Relaxed structures from a DFT study of AlCl3 adsorbed on zinc-blende ZnS(110), with one H2S for each top Zn, a third of them split into SH and H

They can include metastable forms and reference structures, such as a clean host or a free molecule. Learned potentials proposed many of the starting structures, and made any amorphous part.

A slab (AlCl3H12S36Zn30), relaxed in r2SCAN+rVV10 with the first 24 atoms held:
82
Lattice="11.3905 0 0 0 10.7391 0 0 0 31" pbc="T T F"
S 1.895 3.932 5.009
S 5.694 3.935 5.002
S 9.492 3.94 5
S 1.895 9.301 5.009
S 5.688 9.309 5
S 9.487 9.304 5.002
Zn 0.001 4.998 5.58
Zn 3.793 4.993 5.576
Zn 7.592 4.996 5.572
Zn 3.789 10.368 5.58
Zn 7.589 10.366 5.572
Zn 11.387 10.363 5.576
Zn 5.689 2.686 6.943
Zn 9.492 2.686 6.937
Zn 5.689 8.055 6.937
Zn 9.491 8.056 6.943
Zn 1.89 2.691 6.958
Zn 1.901 8.06 6.958
S 3.791 1.343 7.074
S 7.591 1.341 7.067
S 11.386 1.336 7.069
S -0.001 6.712 7.073
S 3.794 6.706 7.069
S 7.59 6.71 7.067
S 1.892 4.004 8.925
S 5.704 4.014 8.899
S 9.489 3.998 8.918
S 1.881 9.38 8.917
S 5.695 9.366 8.911
S 9.489 9.358 8.927
Zn 3.788 5.352 8.983
Zn 7.612 5.367 8.976
Zn 11.381 5.358 8.99
Zn 3.801 10.707 8.962
Zn 7.598 10.721 8.982
Zn 11.361 10.732 8.976
Zn 5.71 2.608 10.732
S 3.783 1.344 10.821
S 11.37 1.365 10.836
S 7.598 6.727 10.845
Zn 1.89 7.97 10.751
S 7.609 1.307 10.889
Zn 1.887 2.734 10.879
Zn 9.463 2.744 10.883
S 3.801 6.698 10.864
S 11.382 6.669 10.903
Zn 5.692 8.092 10.866
Zn 9.512 8.084 10.886
S 5.649 4.145 12.545
S 1.917 9.528 12.579
Zn 3.977 -0.001 12.683
Zn 11.369 5.193 12.732
Zn 7.697 5.367 12.699
Zn 7.633 10.559 12.702
Zn 11.221 10.723 12.664
S 1.879 3.907 12.843
Zn 3.585 5.454 12.832
S 5.724 9.304 12.812
S 9.445 3.933 12.854
S 9.521 9.253 12.866
H 5.614 3.335 13.621
H 1.997 8.761 13.687
H 0.772 2.321 14.111
H 6.901 7.788 14.088
H 8.327 2.257 14.189
H 4.212 7.715 14.308
H 10.96 7.665 14.286
H 3.064 2.246 14.409
S 4.095 1.384 14.57
S 11.262 1.414 14.608
S 7.409 6.679 14.708
S 7.821 1.132 14.778
H 6.556 1.601 14.83
S 11.375 6.48 14.799
S 3.654 6.583 14.784
H 1.33 6.785 14.796
H 6.14 6.265 15.005
H 0.785 0.671 15.292
Cl 1.973 9.685 16.244
Al 3.702 0.195 16.536
Cl 5.492 9.8 16.608
Cl 3.366 1.65 18.011

A slab (AlCl3H12S36Zn30), relaxed in r2SCAN+rVV10 with the first 24 atoms held:
82
Lattice="11.3905 0 0 0 10.7391 0 0 0 31" pbc="T T F"
S 1.895 3.932 5.009
S 5.694 3.935 5.002
S 9.492 3.94 5
S 1.895 9.301 5.009
S 5.688 9.309 5
S 9.487 9.304 5.002
Zn 0.001 4.998 5.58
Zn 3.793 4.993 5.576
Zn 7.592 4.996 5.572
Zn 3.789 10.368 5.58
Zn 7.589 10.366 5.572
Zn 11.387 10.363 5.576
Zn 5.689 2.686 6.943
Zn 9.492 2.686 6.937
Zn 5.689 8.055 6.937
Zn 9.491 8.056 6.943
Zn 1.89 2.691 6.958
Zn 1.901 8.06 6.958
S 3.791 1.343 7.074
S 7.591 1.341 7.067
S 11.386 1.336 7.069
S -0.001 6.712 7.073
S 3.794 6.706 7.069
S 7.59 6.71 7.067
S 1.891 4 8.926
S 5.709 4.009 8.909
S 9.487 3.992 8.921
S 1.882 9.385 8.908
S 5.691 9.367 8.915
S 9.491 9.364 8.925
Zn 3.79 5.336 8.96
Zn 7.615 5.366 8.973
Zn 11.378 5.355 8.991
Zn 3.801 10.721 8.98
Zn 7.593 10.72 8.979
Zn 11.363 10.737 8.981
Zn 5.696 2.607 10.749
Zn 1.873 7.963 10.729
S 11.38 1.366 10.842
S 3.801 6.706 10.822
S 7.604 6.743 10.832
S 3.786 1.334 10.854
S 7.594 1.301 10.886
Zn 1.895 2.737 10.894
Zn 9.463 2.719 10.879
S 11.37 6.66 10.912
Zn 5.692 8.102 10.872
Zn 9.523 8.106 10.891
S 1.941 9.509 12.54
S 5.66 4.165 12.575
Zn 11.29 0.008 12.688
Zn 11.362 5.138 12.719
Zn 3.571 5.331 12.668
Zn 7.745 5.362 12.657
Zn 7.618 10.562 12.701
Zn 3.997 0.071 12.803
S 5.714 9.288 12.838
S 1.863 3.879 12.871
S 9.435 3.887 12.856
S 9.542 9.312 12.861
H 1.974 8.7 13.617
H 5.562 3.409 13.689
H 6.828 7.697 14.137
H 8.115 2.312 14.213
H 10.686 7.603 14.179
H 4.523 7.638 14.286
S 3.51 6.769 14.526
S 3.828 1.389 14.646
S 7.742 6.793 14.604
S 0.227 1.316 14.693
H 1.624 1.363 14.693
H 6.319 1.524 14.727
S 7.636 1.157 14.755
S 11.172 6.482 14.786
H 1.055 6.929 14.829
H 6.85 6.046 15.312
H 0.191 0.261 15.529
H 4.11 0.409 15.526
Cl 5.639 4.357 16.267
Al 4.007 5.734 16.546
Cl 2.179 4.742 16.918
Cl 4.588 7.326 17.801

A slab (AlCl3H12S36Zn30), relaxed in r2SCAN+rVV10 with the first 24 atoms held:
82
Lattice="11.3905 0 0 0 10.7391 0 0 0 31" pbc="T T F"
S 1.895 3.932 5.009
S 5.694 3.935 5.002
S 9.492 3.94 5
S 1.895 9.301 5.009
S 5.688 9.309 5
S 9.487 9.304 5.002
Zn 0.001 4.998 5.58
Zn 3.793 4.993 5.576
Zn 7.592 4.996 5.572
Zn 3.789 10.368 5.58
Zn 7.589 10.366 5.572
Zn 11.387 10.363 5.576
Zn 5.689 2.686 6.943
Zn 9.492 2.686 6.937
Zn 5.689 8.055 6.937
Zn 9.491 8.056 6.943
Zn 1.89 2.691 6.958
Zn 1.901 8.06 6.958
S 3.791 1.343 7.074
S 7.591 1.341 7.067
S 11.386 1.336 7.069
S -0.001 6.712 7.073
S 3.794 6.706 7.069
S 7.59 6.71 7.067
S 1.891 4 8.927
S 5.709 4.009 8.909
S 9.488 3.992 8.921
S 1.883 9.386 8.908
S 5.692 9.368 8.915
S 9.492 9.364 8.925
Zn 3.791 5.335 8.96
Zn 7.616 5.366 8.973
Zn 11.379 5.355 8.991
Zn 3.802 10.722 8.981
Zn 7.594 10.72 8.979
Zn 11.364 10.737 8.981
Zn 5.697 2.608 10.75
Zn 1.875 7.964 10.728
S 11.381 1.366 10.842
S 3.803 6.706 10.821
S 7.606 6.744 10.831
S 3.787 1.334 10.855
S 7.596 1.301 10.885
Zn 1.896 2.738 10.895
Zn 9.464 2.719 10.879
S 11.371 6.661 10.911
Zn 5.694 8.102 10.872
Zn 9.524 8.106 10.891
S 1.943 9.509 12.539
S 5.663 4.166 12.576
Zn 11.293 0.007 12.687
Zn 11.364 5.139 12.719
Zn 3.574 5.331 12.667
Zn 7.747 5.364 12.657
Zn 7.62 10.563 12.7
Zn 3.998 0.072 12.804
S 5.715 9.29 12.837
S 1.864 3.881 12.872
S 9.437 3.888 12.856
S 9.544 9.312 12.861
H 1.977 8.699 13.616
H 5.564 3.409 13.689
H 6.828 7.698 14.142
H 8.112 2.314 14.211
H 10.689 7.608 14.178
H 4.522 7.649 14.269
S 3.515 6.775 14.521
S 3.826 1.39 14.649
S 7.748 6.795 14.601
S 0.23 1.314 14.694
H 1.629 1.359 14.694
H 6.317 1.523 14.724
S 7.634 1.158 14.753
S 11.177 6.487 14.784
H 1.06 6.933 14.823
H 6.862 6.042 15.312
H 0.193 0.258 15.529
H 4.107 0.41 15.53
Cl 5.653 4.372 16.272
Al 4.037 5.77 16.549
Cl 2.208 4.802 16.973
Cl 4.652 7.382 17.763

A slab (AlCl3H12S36Zn30), relaxed in r2SCAN+rVV10 with the first 24 atoms held:
82
Lattice="11.3905 0 0 0 10.7391 0 0 0 31" pbc="T T F"
S 1.895 3.932 5.009
S 5.694 3.935 5.002
S 9.492 3.94 5
S 1.895 9.301 5.009
S 5.688 9.309 5
S 9.487 9.304 5.002
Zn 0.001 4.998 5.58
Zn 3.793 4.993 5.576
Zn 7.592 4.996 5.572
Zn 3.789 10.368 5.58
Zn 7.589 10.366 5.572
Zn 11.387 10.363 5.576
Zn 5.689 2.686 6.943
Zn 9.492 2.686 6.937
Zn 5.689 8.055 6.937
Zn 9.491 8.056 6.943
Zn 1.89 2.691 6.958
Zn 1.901 8.06 6.958
S 3.791 1.343 7.074
S 7.591 1.341 7.067
S 11.386 1.336 7.069
S -0.001 6.712 7.073
S 3.794 6.706 7.069
S 7.59 6.71 7.067
S 1.89 3.999 8.929
S 5.709 4.009 8.91
S 9.488 3.993 8.92
S 1.883 9.386 8.907
S 5.691 9.368 8.914
S 9.491 9.365 8.926
Zn 11.364 -0.001 8.982
Zn 3.79 5.335 8.959
Zn 7.615 5.366 8.973
Zn 11.379 5.356 8.992
Zn 3.802 10.723 8.981
Zn 7.594 10.721 8.98
Zn 1.875 7.965 10.728
S 11.379 1.369 10.842
Zn 5.698 2.611 10.753
S 3.801 6.705 10.821
S 7.604 6.743 10.833
S 3.786 1.338 10.854
S 7.595 1.302 10.888
Zn 1.894 2.74 10.899
Zn 9.462 2.722 10.88
S 11.371 6.662 10.912
Zn 5.692 8.101 10.871
Zn 9.522 8.106 10.892
S 1.941 9.517 12.533
S 5.661 4.167 12.583
Zn 11.29 0.008 12.684
Zn 11.362 5.143 12.721
Zn 3.571 5.333 12.674
Zn 7.745 5.366 12.661
Zn 7.621 10.565 12.705
Zn 3.999 0.075 12.801
S 5.715 9.292 12.833
S 1.862 3.882 12.879
S 9.437 3.889 12.857
S 9.543 9.311 12.863
H 1.975 8.708 13.611
H 5.562 3.408 13.696
H 8.101 2.314 14.217
H 10.691 7.607 14.188
H 4.498 7.698 14.175
H 6.832 7.69 14.178
S 3.513 6.817 14.492
S 7.764 6.788 14.607
S 0.23 1.304 14.698
H 1.626 1.343 14.7
S 3.835 1.375 14.659
H 6.313 1.51 14.736
S 7.634 1.156 14.76
S 11.181 6.486 14.79
H 1.063 6.937 14.832
H 6.898 6.035 15.339
H 0.187 0.243 15.527
H 4.12 0.382 15.523
Cl 5.583 4.42 16.297
Al 4.139 5.994 16.57
Cl 2.299 5.277 17.312
Cl 5.043 7.674 17.486

A slab (AlCl3H12S36Zn30), relaxed in r2SCAN+rVV10 with the first 24 atoms held:
82
Lattice="11.3905 0 0 0 10.7391 0 0 0 31" pbc="T T F"
S 1.895 3.932 5.009
S 5.694 3.935 5.002
S 9.492 3.94 5
S 1.895 9.301 5.009
S 5.688 9.309 5
S 9.487 9.304 5.002
Zn 0.001 4.998 5.58
Zn 3.793 4.993 5.576
Zn 7.592 4.996 5.572
Zn 3.789 10.368 5.58
Zn 7.589 10.366 5.572
Zn 11.387 10.363 5.576
Zn 5.689 2.686 6.943
Zn 9.492 2.686 6.937
Zn 5.689 8.055 6.937
Zn 9.491 8.056 6.943
Zn 1.89 2.691 6.958
Zn 1.901 8.06 6.958
S 3.791 1.343 7.074
S 7.591 1.341 7.067
S 11.386 1.336 7.069
S -0.001 6.712 7.073
S 3.794 6.706 7.069
S 7.59 6.71 7.067
S 1.893 4.002 8.923
S 5.707 4.011 8.91
S 9.489 3.992 8.92
S 1.883 9.382 8.912
S 5.691 9.364 8.914
S 9.49 9.362 8.924
Zn 3.791 5.343 8.964
Zn 7.616 5.365 8.973
Zn 11.379 5.354 8.987
Zn 3.803 10.719 8.98
Zn 7.593 10.718 8.977
Zn 11.362 10.734 8.98
Zn 5.697 2.599 10.742
Zn 1.872 7.962 10.736
S 11.379 1.362 10.841
S 3.804 6.71 10.837
S 7.605 6.74 10.833
S 3.786 1.329 10.853
S 7.601 1.306 10.879
Zn 1.893 2.727 10.88
Zn 9.464 2.724 10.88
S 11.369 6.66 10.905
Zn 5.703 8.114 10.885
Zn 9.521 8.105 10.892
S 5.663 4.147 12.583
Zn 3.569 5.268 12.61
S 1.957 9.502 12.551
Zn 11.302 0.002 12.687
Zn 11.355 5.136 12.706
Zn 7.739 5.377 12.671
Zn 7.62 10.562 12.69
Zn 4.022 0.064 12.806
S 5.731 9.292 12.84
S 1.849 3.867 12.86
S 9.429 3.895 12.858
S 9.549 9.313 12.858
H 1.983 8.714 13.639
H 5.543 3.378 13.687
H 10.749 7.633 14.137
H 6.727 7.685 14.116
H 8.137 2.312 14.215
Cl 3.682 6.707 14.531
S 3.829 1.394 14.638
S 7.657 6.8 14.609
S 0.235 1.314 14.688
H 1.635 1.366 14.693
H 6.342 1.53 14.732
H 1.118 6.897 14.743
S 7.655 1.155 14.752
S 11.217 6.511 14.757
H 6.757 6.037 15.286
H 0.199 0.26 15.526
H 4.12 0.419 15.522
Cl 5.526 4.38 16.316
Al 3.745 5.574 16.519
Cl 1.954 4.444 16.563
S 3.987 7.108 18.071
H 2.661 7.192 18.274

A slab (AlCl3H12S36Zn30), relaxed in r2SCAN+rVV10 with the first 24 atoms held:
82
Lattice="11.3905 0 0 0 10.7391 0 0 0 31" pbc="T T F"
S 1.895 3.932 5.009
S 5.694 3.935 5.002
S 9.492 3.94 5
S 1.895 9.301 5.009
S 5.688 9.309 5
S 9.487 9.304 5.002
Zn 0.001 4.998 5.58
Zn 3.793 4.993 5.576
Zn 7.592 4.996 5.572
Zn 3.789 10.368 5.58
Zn 7.589 10.366 5.572
Zn 11.387 10.363 5.576
Zn 5.689 2.686 6.943
Zn 9.492 2.686 6.937
Zn 5.689 8.055 6.937
Zn 9.491 8.056 6.943
Zn 1.89 2.691 6.958
Zn 1.901 8.06 6.958
S 3.791 1.343 7.074
S 7.591 1.341 7.067
S 11.386 1.336 7.069
S -0.001 6.712 7.073
S 3.794 6.706 7.069
S 7.59 6.71 7.067
S 1.891 4.004 8.924
S 5.704 4.017 8.897
S 9.491 3.997 8.919
S 1.881 9.382 8.915
S 5.697 9.365 8.91
S 9.489 9.356 8.931
Zn 3.786 5.351 8.98
Zn 7.616 5.367 8.977
Zn 11.38 5.361 8.991
Zn 3.802 10.707 8.963
Zn 7.599 10.72 8.978
Zn 11.359 10.733 8.977
Zn 5.706 2.613 10.729
S 3.784 1.343 10.825
S 11.373 1.363 10.837
Zn 1.886 7.976 10.751
S 7.611 1.32 10.874
Zn 1.887 2.734 10.878
Zn 9.474 2.754 10.895
S 3.798 6.704 10.856
S 7.603 6.719 10.852
S 11.383 6.669 10.907
Zn 5.696 8.082 10.86
Zn 9.514 8.082 10.893
S 5.647 4.155 12.537
S 1.914 9.53 12.585
Zn 11.217 0.005 12.681
Zn 11.358 5.175 12.727
Zn 7.721 5.342 12.701
Zn 7.636 10.567 12.659
Zn 3.977 10.729 12.68
S 1.886 3.91 12.839
Zn 3.583 5.461 12.819
S 5.731 9.303 12.801
S 9.453 3.903 12.879
S 9.519 9.264 12.872
H 5.565 3.35 13.614
H 2.002 8.752 13.685
H 0.801 2.341 14.08
H 6.906 7.778 14.06
H 4.224 7.717 14.292
H 10.969 7.663 14.271
H 3.079 2.193 14.473
S 4.137 1.358 14.588
S 11.311 1.433 14.618
H 6.741 1.904 14.65
S 7.417 6.681 14.699
S 7.829 1.119 14.758
S 11.379 6.481 14.792
S 3.663 6.589 14.774
H 1.334 6.782 14.784
H 6.149 6.266 14.996
H 0.872 0.697 15.251
H 7.125 0.207 15.479
Cl 1.995 9.677 16.269
Al 3.736 0.163 16.547
Cl 5.49 9.693 16.664
Cl 3.467 1.614 18.039

A slab (AlCl3H12S36Zn30), relaxed in r2SCAN+rVV10 with the first 24 atoms held:
82
Lattice="11.3905 0 0 0 10.7391 0 0 0 31" pbc="T T F"
S 1.895 3.932 5.009
S 5.694 3.935 5.002
S 9.492 3.94 5
S 1.895 9.301 5.009
S 5.688 9.309 5
S 9.487 9.304 5.002
Zn 0.001 4.998 5.58
Zn 3.793 4.993 5.576
Zn 7.592 4.996 5.572
Zn 3.789 10.368 5.58
Zn 7.589 10.366 5.572
Zn 11.387 10.363 5.576
Zn 5.689 2.686 6.943
Zn 9.492 2.686 6.937
Zn 5.689 8.055 6.937
Zn 9.491 8.056 6.943
Zn 1.89 2.691 6.958
Zn 1.901 8.06 6.958
S 3.791 1.343 7.074
S 7.591 1.341 7.067
S 11.386 1.336 7.069
S -0.001 6.712 7.073
S 3.794 6.706 7.069
S 7.59 6.71 7.067
S 1.893 4.011 8.926
S 5.704 4.003 8.915
S 9.485 4.006 8.906
S 1.894 9.374 8.924
S 5.69 9.358 8.914
S 9.484 9.352 8.933
Zn 3.807 5.347 8.976
Zn 7.594 5.368 8.978
Zn 11.377 5.356 8.983
Zn 3.81 10.72 8.969
Zn 7.589 10.718 8.971
Zn 11.364 10.716 8.968
Zn 1.905 7.948 10.749
S 7.59 1.32 10.847
S 3.797 1.373 10.814
S 11.367 1.363 10.821
Zn 9.451 2.726 10.849
Zn 1.883 2.722 10.866
Zn 5.716 2.719 10.858
S 3.815 6.674 10.88
S 7.592 6.699 10.868
S 11.376 6.682 10.892
Zn 5.706 8.077 10.863
Zn 9.484 8.076 10.894
Zn 3.968 0.012 12.647
S 1.907 9.545 12.554
Zn 11.214 10.714 12.631
Zn 3.762 5.187 12.686
Zn 7.583 5.229 12.667
Zn 11.339 5.189 12.68
Zn 7.64 10.613 12.67
S 1.86 3.912 12.843
S 5.681 3.933 12.823
S 9.454 3.903 12.82
S 5.725 9.341 12.796
S 9.499 9.272 12.872
H 1.955 8.815 13.689
H 4.423 7.781 13.88
H 2.835 2.195 14.099
H 6.715 2.203 14.112
H 8.612 2.183 14.147
H 0.696 2.344 14.136
H 4.717 2.307 14.145
H 6.898 7.737 14.132
H 10.698 7.596 14.27
S 3.726 6.797 14.511
S 7.64 1.343 14.624
S 3.812 1.391 14.622
S 11.286 1.356 14.645
S 7.615 6.697 14.644
H 1.128 6.931 14.708
S 11.253 6.456 14.766
H 6.529 6.171 15.247
H 0.898 0.692 15.264
Cl 1.88 9.305 16.231
Al 3.536 7.933 16.52
Cl 5.344 9.02 16.709
Cl 3.076 6.469 17.954
